Relaxed structures: Si0.6875Ge0.3125/Si0.90625Ge0.09375 on Si(001)

Each layer is strained to the substrate's lattice, and an alloy is one quasirandom cell.

A superlattice of the two layers (Ge19Si77), relaxed in r2SCAN:
96
Lattice="7.682 0 0 0 7.682 0 0 0 33.005" pbc="T T T"
Si 0.004 0.001 0.669
Si 0.028 3.84 0.664
Si 3.811 3.844 0.659
Ge 3.837 7.678 0.685
Si 5.796 0.004 2.043
Ge 5.758 3.836 2.029
Si 1.921 3.86 2.051
Si 1.886 7.662 2.063
Si 1.891 5.763 3.43
Ge 1.916 1.918 3.453
Ge 5.765 1.892 3.476
Ge 5.792 5.788 3.452
Si 0.029 5.747 4.848
Ge 3.81 5.802 4.842
Si 0.005 1.935 4.869
Si 3.836 1.883 4.865
Si 0.005 3.844 6.208
Ge 3.838 3.82 6.228
Si 3.834 0.022 6.28
Ge 0.007 7.679 6.258
Ge 5.796 3.842 7.646
Si 1.94 0.004 7.656
Si 5.742 0.001 7.652
Ge 1.887 3.838 7.652
Si 1.914 1.895 9.03
Si 5.768 1.9 9.035
Si 1.917 5.788 9.025
Si 5.765 5.784 9.03
Si 0.007 1.905 10.395
Si 3.833 1.936 10.376
Si 3.837 5.746 10.37
Si 0.003 5.779 10.39
Si 0.028 3.841 11.728
Si 3.811 3.845 11.736
Si 0.005 0.001 11.771
Ge 3.837 7.679 11.774
Si 5.791 0.004 13.138
Ge 5.764 3.836 13.1
Si 1.916 3.861 13.123
Si 1.891 7.662 13.158
Ge 1.916 1.928 14.538
Si 1.891 5.754 14.515
Ge 5.793 5.779 14.536
Ge 5.766 1.902 14.56
Si 0.03 5.756 15.937
Ge 3.811 5.766 15.927
Si 0.006 1.925 15.958
Si 3.836 1.92 15.95
Si 3.834 0.021 17.317
Si 0.005 3.844 17.305
Si 3.838 3.822 17.314
Si 0.008 7.679 17.296
Si 1.916 0.005 18.664
Si 1.921 3.835 18.668
Si 5.762 3.843 18.662
Si 5.767 7.68 18.659
Si 1.918 1.916 20.027
Si 5.764 1.92 20.023
Si 1.922 5.765 20.013
Si 5.761 5.762 20.026
Si 0.002 1.915 21.382
Si 3.839 1.916 21.384
Si 0.009 5.765 21.377
Si 3.833 5.765 21.378
Si 0.028 3.84 22.722
Si 3.813 3.844 22.729
Si 0.004 7.681 22.745
Si 3.837 7.678 22.75
Si 1.917 0.003 24.116
Si 1.917 3.837 24.115
Ge 5.765 3.862 24.093
Si 5.765 7.661 24.096
Si 1.92 1.919 25.488
Ge 5.761 1.894 25.51
Si 1.897 5.762 25.466
Si 5.785 5.785 25.486
Si 0.028 1.916 26.877
Si 3.812 1.916 26.881
Si 0.004 5.767 26.855
Ge 3.838 5.765 26.857
Si 0.003 3.844 28.218
Si 3.837 3.821 28.244
Si 0.007 7.679 28.23
Si 3.833 0.019 28.252
Si 5.766 0.005 29.594
Si 1.913 3.843 29.59
Si 5.768 3.835 29.585
Si 1.915 7.68 29.598
Si 1.912 1.921 30.944
Si 1.916 5.76 30.948
Si 5.765 5.756 30.944
Si 5.769 1.925 30.958
Si 0.009 1.921 32.317
Si 3.831 1.939 32.297
Si 3.839 5.742 32.292
Si 0.001 5.76 32.312
